Relaxed crystal structures

HfS2 (P-3m1), relaxed in r2SCAN:
{"group": "P-3m1", "cell": {"a": 3.648, "c": 6.134}, "sites": [["Hf", "1a", 0, 0, 0], ["S", "2d", "1/3", "2/3", 0.2336]]}

HfS3 (P21/m), relaxed in r2SCAN:
{"group": "P2_1/m", "cell": {"a": 5.142, "b": 3.609, "c": 9.222, "beta": 97.43}, "sites": [["Hf", "2e", 0.2849, 0.25, 0.6508], ["S", "2e", 0.762, 0.25, 0.5517], ["S", "2e", 0.4733, 0.25, 0.1793], ["S", "2e", 0.8772, 0.25, 0.1791]]}

HfS2 (R-3m), relaxed in r2SCAN:
{"group": "R-3m", "cell": {"a": 3.648, "c": 20.369}, "sites": [["Hf", "3a", 0, 0, 0], ["S", "6c", 0, 0, 0.4036]]}

HfS2 (Fd-3m), relaxed in r2SCAN:
{"group": "Fd-3m", "origin": 2, "cell": {"a": 10.357}, "sites": [["Hf", "16d", 0.5, 0.5, 0.5], ["S", "32e", 0.2539, 0.2539, 0.2539]]}

Tl2HfS3 (P21/m), relaxed in r2SCAN:
{"group": "P2_1/m", "cell": {"a": 8.008, "b": 3.76, "c": 10.445, "beta": 81.96}, "sites": [["Hf", "2e", 0.9149, 0.25, 0.1617], ["S", "2e", 0.1844, 0.25, -0.017], ["S", "2e", 0.9579, 0.25, 0.7195], ["S", "2e", 0.6417, 0.25, 0.3039], ["Tl", "2e", 0.5564, 0.25, 0.8375], ["Tl", "2e", 0.2488, 0.25, 0.5053]]}

HfS2 (I4/m), relaxed in r2SCAN:
{"group": "I4/m", "cell": {"a": 13.103, "c": 3.679}, "sites": [["Hf", "8h", 0.3406, 0.1693, 0], ["S", "8h", 0.1493, 0.1975, 0], ["S", "8h", 0.5385, 0.1672, 0]]}

HfS2 (R-3m), relaxed in r2SCAN:
{"group": "R-3m", "cell": {"a": 3.649, "c": 18.835}, "sites": [["Hf", "3a", 0, 0, 0], ["S", "6c", 0, 0, 0.2573]]}

HfS2 (I41/amd), relaxed in r2SCAN:
{"group": "I4_1/amd", "origin": 1, "cell": {"a": 5.03, "c": 11.184}, "sites": [["Hf", "4a", 0, 0, 0], ["S", "8e", 0, 0, 0.2252]]}
